Relaxed point defects in Zr2SiMn3 (P63/mmc)

Each is one defect in a periodic cell, named by the atoms that it adds and removes. Nearby atoms may have rearranged, and its site needn't be the most stable one. Unless it was free, the lattice is the bulk crystal's, which may come from another functional.

One Zr vacancy (Mn24Si8Zr15, net moment 1.4 μB), relaxed in r2SCAN:
47
Lattice="5.2599 0 8.2169 5.2599 0 -8.2169 -5.2599 9.023 0" pbc="T T T"
Mn 3.913 0.724 -6.11
Mn 2.596 3.057 -6.125
Mn 1.271 5.304 -6.125
Mn 0 7.535 -6.131
Zr 5.26 2.964 -4.586
Zr 2.627 7.496 -4.565
Si 2.65 4.529 -4.098
Si 0 9.018 -4.066
Zr 2.645 1.538 -3.626
Zr 0 6.046 -3.61
Mn 1.281 3.743 -2.092
Mn 3.978 3.741 -2.066
Mn 6.542 3.741 -2.066
Mn 2.621 6 -2.052
Mn 3.919 8.24 -2.069
Mn 5.26 1.492 -2.035
Mn -1.352 8.255 -2.017
Mn 1.352 8.255 -2.017
Zr 2.446 1.62 -0.397
Zr 8.074 1.62 -0.397
Zr 0 5.958 -0.438
Zr 5.26 6.035 -0.445
Si 2.745 4.55 0.002
Si 7.775 4.55 0.002
Si 5.26 8.946 -0.003
Si 0 9.019 0.006
Zr 5.26 2.966 0.441
Zr -2.649 7.499 0.448
Zr 2.649 7.499 0.448
Mn 3.897 0.791 2.01
Mn 6.622 0.791 2.01
Mn 0 7.516 2.023
Mn 1.347 0.724 2.107
Mn 2.664 3.057 2.092
Mn -1.335 5.308 2.052
Mn 1.335 5.308 2.052
Mn 3.989 5.304 2.092
Zr 5.26 2.967 3.629
Zr 2.633 7.496 3.652
Si 2.609 4.529 4.118
Si 0 9.002 4.065
Zr 0 6.029 4.549
Zr 2.615 1.538 4.591
Mn 5.26 1.466 6.094
Mn 3.979 3.743 6.125
Mn 1.341 8.24 6.148
Mn 2.639 6 6.165

One Mn vacancy (Mn23Si8Zr16, net moment 1.6 μB), relaxed in r2SCAN:
47
Lattice="5.2599 0 8.2169 5.2599 0 -8.2169 -5.2599 9.023 0" pbc="T T T"
Mn 3.911 0.78 -6.174
Mn 2.632 3.027 -6.156
Mn 1.272 5.294 -6.172
Mn -0.013 7.535 -6.17
Zr 5.245 2.958 -4.601
Zr 2.623 7.492 -4.568
Si 2.613 4.531 -4.138
Si -0.01 9.007 -4.116
Zr 2.642 1.507 -3.696
Zr 0.005 6.051 -3.66
Mn 5.237 1.463 -2.054
Mn 1.362 3.729 -2.054
Mn 6.516 3.742 -2.054
Mn 2.655 5.973 -2.054
Mn -1.35 8.249 -2.054
Mn 1.354 8.239 -2.054
Mn 3.92 8.241 -2.054
Zr 7.885 1.546 -0.45
Zr 2.642 1.507 -0.413
Zr 0.005 6.051 -0.449
Zr 5.263 6.068 -0.43
Si 2.613 4.531 0.03
Si 7.879 4.515 -0.004
Si -5.245 9.019 -0.002
Si -0.01 9.007 0.007
Zr 0.015 2.988 0.447
Zr 5.245 2.958 0.493
Zr -2.631 7.486 0.455
Zr 2.623 7.492 0.459
Mn 6.605 0.78 2.048
Mn 2.632 3.027 2.048
Mn 3.97 5.284 2.045
Mn 1.345 0.78 2.06
Mn 3.911 0.78 2.066
Mn -1.29 5.284 2.063
Mn 1.272 5.294 2.064
Mn -0.013 7.535 2.062
Zr 5.275 2.988 3.661
Zr 2.629 7.486 3.654
Si 2.619 4.515 4.113
Si 0.015 9.019 4.11
Zr 0.004 6.068 4.539
Zr 2.625 1.546 4.559
Mn 5.284 1.496 6.163
Mn 3.994 3.741 6.163
Mn 2.616 6.001 6.163
Mn 1.354 8.252 6.163

One Si vacancy (Mn24Si7Zr16), relaxed in r2SCAN:
47
Lattice="5.2599 0 8.2169 5.2599 0 -8.2169 -5.2599 9.023 0" pbc="T T T"
Mn 3.92 0.749 -6.219
Mn 2.641 3.015 -6.156
Mn 1.283 5.285 -6.165
Mn 0 7.55 -6.227
Zr 5.26 2.978 -4.568
Zr 2.631 7.49 -4.568
Si 5.26 0.003 -4.106
Si 2.624 4.512 -4.108
Zr 0 6.044 -3.661
Zr 2.631 1.533 -3.649
Mn 5.26 1.495 -2.058
Mn 1.283 3.738 -2.052
Mn 3.976 3.737 -2.058
Mn 6.544 3.737 -2.058
Mn 2.641 6.009 -2.06
Mn -1.351 8.255 -2.062
Mn 1.351 8.255 -2.062
Mn 3.921 8.274 -1.998
Zr 2.69 1.565 -0.455
Zr 7.83 1.565 -0.455
Zr 0 6.038 -0.477
Zr 5.26 5.988 -0.435
Si 5.26 0 0
Si -2.63 4.512 0
Si 2.63 4.512 0
Zr 0 3.036 0.435
Zr 5.26 2.985 0.477
Zr -2.57 7.458 0.455
Zr 2.57 7.458 0.455
Mn 1.34 0.749 1.998
Mn 3.908 0.768 2.062
Mn 6.612 0.768 2.062
Mn 2.619 3.015 2.061
Mn -1.284 5.286 2.058
Mn 1.284 5.286 2.058
Mn 3.977 5.285 2.052
Mn 0 7.528 2.058
Zr 2.629 7.49 3.649
Zr 5.26 2.98 3.661
Si 2.636 4.512 4.109
Si 0 9.02 4.106
Zr 2.629 1.533 4.568
Zr 0 6.044 4.568
Mn 5.26 1.474 6.228
Mn 3.976 3.738 6.165
Mn 2.619 6.009 6.156
Mn 1.339 8.274 6.219
